Relaxed surfaces of NaRh4As3 (P4/mmm)

Miller indices refer to the conventional cell with roughly a = 4.1 Å, c = 8.2 Å. A slab's termination, or an adsorbate's site, needn't be the most stable one. Unless it was free, the lattice is the bulk crystal's, which may come from another functional.

A (102) slab (9 As, 3 Na and 12 Rh atoms), relaxed in r2SCAN:
24
Lattice="4.0436 0 0 0 11.4967 0 0 0 22.6223" pbc="T T F"
Rh 2.022 1.988 7.697
As 2.022 11.146 7.931
Rh 0 5.353 8.266
Na 0 8.77 8.297
As 0 2.959 8.568
As 2.022 6.35 8.823
Rh 0 0.496 8.937
Rh 2.022 4.008 9.599
Rh 2.022 10.506 10.284
As 2.022 8.109 10.682
Rh 0 2.577 11.02
As 0 0.06 11.311
Na 0 5.808 11.311
Rh 0 9.039 11.602
As 2.022 3.507 11.94
Rh 2.022 1.11 12.339
Rh 2.022 7.608 13.023
Rh 0 11.121 13.686
As 2.022 5.266 13.799
As 0 8.657 14.055
Na 0 2.846 14.326
Rh 0 6.263 14.356
As 2.022 0.47 14.691
Rh 2.022 9.628 14.925

A (102) slab with H added as an adsorbate (18 As, 1 H, 6 Na and 24 Rh atoms), relaxed in r2SCAN with the first 28 atoms held:
49
Lattice="8.0871 0 0 0 11.4967 0 0 0 22.6223" pbc="T T F"
Rh 2.022 1.988 6.447
Rh 6.065 1.988 6.447
As 2.022 11.146 6.681
As 6.065 11.146 6.681
Rh 0 5.353 7.016
Rh 4.044 5.353 7.016
Na 0 8.77 7.047
Na 4.044 8.77 7.047
As 0 2.959 7.318
As 4.044 2.959 7.318
As 2.022 6.35 7.573
As 6.065 6.35 7.573
Rh 0 0.496 7.687
Rh 4.044 0.496 7.687
Rh 2.022 4.008 8.349
Rh 6.065 4.008 8.349
Rh 2.022 10.506 9.034
Rh 6.065 10.506 9.034
As 2.022 8.109 9.432
As 6.065 8.109 9.432
Rh 0 2.577 9.77
Rh 4.044 2.577 9.77
As 0 0.06 10.061
As 4.044 0.06 10.061
Na 0 5.808 10.061
Na 4.044 5.808 10.061
Rh 0 9.039 10.352
Rh 4.044 9.039 10.352
As 2.018 3.5 10.684
As 6.069 3.5 10.684
Rh 2.021 1.111 11.087
Rh 6.067 1.111 11.087
Rh 1.991 7.621 11.792
Rh 6.096 7.621 11.792
Rh 0 11.141 12.437
Rh 4.044 11.148 12.441
As 2.06 5.324 12.535
As 6.027 5.324 12.535
As 0 8.68 12.817
As 4.044 8.71 12.802
Na 0 2.899 13.117
Na 4.044 2.881 13.08
Rh 0 6.18 13.212
Rh 4.044 6.342 13.152
As 2.019 0.504 13.446
As 6.068 0.504 13.446
Rh 2.019 9.654 13.676
Rh 6.068 9.654 13.676
H 0 5.108 14.386

A (102) slab with H added as an adsorbate (18 As, 1 H, 6 Na and 24 Rh atoms), relaxed in r2SCAN with the first 28 atoms held:
49
Lattice="8.0871 0 0 0 11.4967 0 0 0 22.6223" pbc="T T F"
Rh 2.022 1.988 6.447
Rh 6.065 1.988 6.447
As 2.022 11.146 6.681
As 6.065 11.146 6.681
Rh 0 5.353 7.016
Rh 4.044 5.353 7.016
Na 0 8.77 7.047
Na 4.044 8.77 7.047
As 0 2.959 7.318
As 4.044 2.959 7.318
As 2.022 6.35 7.573
As 6.065 6.35 7.573
Rh 0 0.496 7.687
Rh 4.044 0.496 7.687
Rh 2.022 4.008 8.349
Rh 6.065 4.008 8.349
Rh 2.022 10.506 9.034
Rh 6.065 10.506 9.034
As 2.022 8.109 9.432
As 6.065 8.109 9.432
Rh 0 2.577 9.77
Rh 4.044 2.577 9.77
As 0 0.06 10.061
As 4.044 0.06 10.061
Na 0 5.808 10.061
Na 4.044 5.808 10.061
Rh 0 9.039 10.352
Rh 4.044 9.039 10.352
As 2.028 3.503 10.688
As 6.059 3.503 10.688
Rh 2.054 1.106 11.083
Rh 6.033 1.106 11.083
Rh 2.066 7.619 11.802
Rh 6.021 7.619 11.802
Rh 0 11.205 12.402
Rh 4.044 11.066 12.504
As 2.044 5.248 12.551
As 6.043 5.248 12.551
As 0 8.547 12.686
As 4.044 8.685 12.869
Na 0 2.864 13.117
Na 4.044 2.868 13.114
Rh 0 6.2 13.075
Rh 4.044 6.267 13.155
As 2.03 0.543 13.444
As 6.057 0.543 13.444
Rh 1.784 9.692 13.756
Rh 6.303 9.692 13.756
H 0 10.02 14.423

A (102) slab (18 As, 6 Na and 24 Rh atoms), relaxed in HSE06+D4 with the first 28 atoms held:
48
Lattice="8.0871 0 0 0 11.4967 0 0 0 22.6223" pbc="T T F"
Rh 2.022 1.988 6.447
Rh 6.065 1.988 6.447
As 2.022 11.146 6.681
As 6.065 11.146 6.681
Rh 0 5.353 7.016
Rh 4.044 5.353 7.016
Na 0 8.77 7.047
Na 4.044 8.77 7.047
As 0 2.959 7.318
As 4.044 2.959 7.318
As 2.022 6.35 7.573
As 6.065 6.35 7.573
Rh 0 0.496 7.687
Rh 4.044 0.496 7.687
Rh 2.022 4.008 8.349
Rh 6.065 4.008 8.349
Rh 2.022 10.506 9.034
Rh 6.065 10.506 9.034
As 2.022 8.109 9.432
As 6.065 8.109 9.432
Rh 0 2.577 9.77
Rh 4.044 2.577 9.77
As 0 0.06 10.061
As 4.044 0.06 10.061
Na 0 5.808 10.061
Na 4.044 5.808 10.061
Rh 0 9.039 10.352
Rh 4.044 9.039 10.352
As 2.022 3.5 10.652
As 6.065 3.5 10.652
Rh 2.022 1.098 11.033
Rh 6.065 1.098 11.033
Rh 2.022 7.6 11.72
Rh 6.065 7.6 11.72
As 2.022 5.266 12.446
As 6.065 5.266 12.446
Rh 0 11.09 12.377
Rh 4.044 11.09 12.377
As 0 8.621 12.746
As 4.044 8.621 12.746
Na 0 2.84 12.99
Na 4.044 2.84 12.99
Rh 0 6.238 12.992
Rh 4.044 6.238 12.992
As 2.022 0.394 13.33
As 6.065 0.394 13.33
Rh 2.022 9.592 13.592
Rh 6.065 9.592 13.592

A (102) slab with H added as an adsorbate (18 As, 1 H, 6 Na and 24 Rh atoms), relaxed in HSE06+D4 with the first 28 atoms held:
49
Lattice="8.0871 0 0 0 11.4967 0 0 0 22.6223" pbc="T T F"
Rh 2.022 1.988 6.447
Rh 6.065 1.988 6.447
As 2.022 11.146 6.681
As 6.065 11.146 6.681
Rh 0 5.353 7.016
Rh 4.044 5.353 7.016
Na 0 8.77 7.047
Na 4.044 8.77 7.047
As 0 2.959 7.318
As 4.044 2.959 7.318
As 2.022 6.35 7.573
As 6.065 6.35 7.573
Rh 0 0.496 7.687
Rh 4.044 0.496 7.687
Rh 2.022 4.008 8.349
Rh 6.065 4.008 8.349
Rh 2.022 10.506 9.034
Rh 6.065 10.506 9.034
As 2.022 8.109 9.432
As 6.065 8.109 9.432
Rh 0 2.577 9.77
Rh 4.044 2.577 9.77
As 0 0.06 10.061
As 4.044 0.06 10.061
Na 0 5.808 10.061
Na 4.044 5.808 10.061
Rh 0 9.039 10.352
Rh 4.044 9.039 10.352
As 2.016 3.488 10.644
As 6.071 3.488 10.644
Rh 2.023 1.097 11.036
Rh 6.065 1.097 11.036
Rh 1.992 7.613 11.74
Rh 6.095 7.613 11.74
As 2.066 5.313 12.39
As 6.021 5.313 12.39
Rh 0 11.101 12.38
Rh 4.044 11.104 12.382
As 4.044 8.662 12.748
As 0 8.639 12.754
Na 0 2.82 12.981
Na 4.044 2.839 12.992
Rh 4.044 6.287 13.017
Rh 0 6.122 13.054
As 2.02 0.417 13.333
As 6.067 0.417 13.333
Rh 2.019 9.61 13.594
Rh 6.068 9.61 13.594
H 0 4.944 14.102
